Relaxed surfaces of MnAuB (Cmcm)

Miller indices refer to the conventional cell with roughly a = 3.0 Å, b = 15.7 Å, c = 3.0 Å. A slab's termination, or an adsorbate's site, needn't be the most stable one. Unless it was free, the lattice is the bulk crystal's, which may come from another functional.

A (010) slab (8 Au, 8 B and 8 Mn atoms), relaxed in r2SCAN:
24
Lattice="3.0244 0 0 0 6.2936 0 0 0 27.6358" pbc="T T F"
Au 2.268 0.064 7.123
Au 2.268 3.211 7.123
Mn 0.756 1.633 8.826
Mn 0.756 4.78 8.826
B 2.268 0.051 9.582
B 2.268 3.198 9.582
B 0.756 0.061 10.432
B 0.756 3.207 10.432
Mn 2.268 1.637 11.148
Mn 2.268 4.784 11.148
Au 0.756 0.057 12.865
Au 0.756 3.204 12.865
Au 2.268 1.645 14.771
Au 2.268 4.792 14.771
Mn 0.756 0.065 16.487
Mn 0.756 3.212 16.487
B 2.268 1.642 17.204
B 2.268 4.788 17.204
B 0.756 1.651 18.053
B 0.756 4.798 18.053
Mn 2.268 0.069 18.81
Mn 2.268 3.216 18.81
Au 0.756 1.638 20.512
Au 0.756 4.785 20.512

A (170) slab (12 Au, 12 B and 12 Mn atoms, net moment 2.3 μB), relaxed in r2SCAN:
36
Lattice="3.0244 0 0 0 13.3803 0 0 0 24.369" pbc="T T F"
B 2.268 4.992 7.384
Au 2.268 8.876 7.35
B 0.756 4.393 7.59
Mn 0.756 6.558 7.691
Mn 2.268 2.727 7.764
Au 0.756 0.481 8.096
Au 2.268 11.477 8.704
B 2.268 7.456 9.204
Mn 2.268 5.236 9.611
Mn 0.756 9.255 9.595
B 0.756 6.993 9.896
Au 0.756 2.99 10.089
Au 2.268 0.581 10.587
B 2.268 10.048 11.102
Mn 0.756 11.698 11.12
Mn 2.268 7.874 11.429
B 0.756 9.571 11.814
Au 0.756 5.638 11.867
Au 2.268 3.321 12.502
B 2.268 12.768 12.555
Mn 0.756 1.085 12.94
Mn 2.268 10.642 13.249
B 0.756 12.291 13.267
Au 0.756 8.379 13.782
Au 2.268 5.969 14.28
B 2.268 1.966 14.473
Mn 0.756 3.723 14.758
Mn 2.268 13.085 14.774
B 0.756 1.503 15.165
Au 0.756 10.863 15.665
Au 2.268 8.478 16.273
Mn 0.756 6.232 16.605
Mn 2.268 2.401 16.678
B 2.268 4.566 16.779
Au 0.756 0.083 17.019
B 0.756 3.967 16.985

A (150) slab (12 Au, 12 B and 12 Mn atoms, net moment 1.5 μB), relaxed in r2SCAN:
36
Lattice="3.0244 0 0 0 10.9813 0 0 0 25.8539" pbc="T T F"
B 0.756 8.326 7.09
B 2.268 8.931 7.244
Mn 0.756 10.624 7.338
Au 2.268 1.918 7.358
Au 0.756 4.376 7.51
Mn 2.268 6.775 7.574
B 0.756 6.124 9.162
Mn 0.756 8.393 9.335
Au 2.268 10.645 9.68
Au 0.756 2.136 9.838
Mn 2.268 4.475 9.837
B 2.268 6.716 9.801
Mn 0.756 6.106 11.39
B 0.756 3.861 11.468
Au 2.268 8.414 11.684
B 2.268 4.492 12.076
Au 0.756 10.894 12.13
Mn 2.268 2.249 12.152
Mn 0.756 3.882 13.702
Au 2.268 6.218 13.724
B 0.756 1.638 13.778
Au 0.756 8.698 14.17
B 2.268 2.269 14.386
Mn 2.268 0.025 14.464
Mn 0.756 1.655 16.017
Au 2.268 3.994 16.016
B 0.756 10.396 16.053
Au 0.756 6.467 16.174
Mn 2.268 8.719 16.519
B 2.268 0.007 16.692
Au 2.268 1.754 18.344
Mn 0.756 10.337 18.28
Au 0.756 4.213 18.496
Mn 2.268 6.488 18.516
B 0.756 8.181 18.61
B 2.268 8.785 18.764
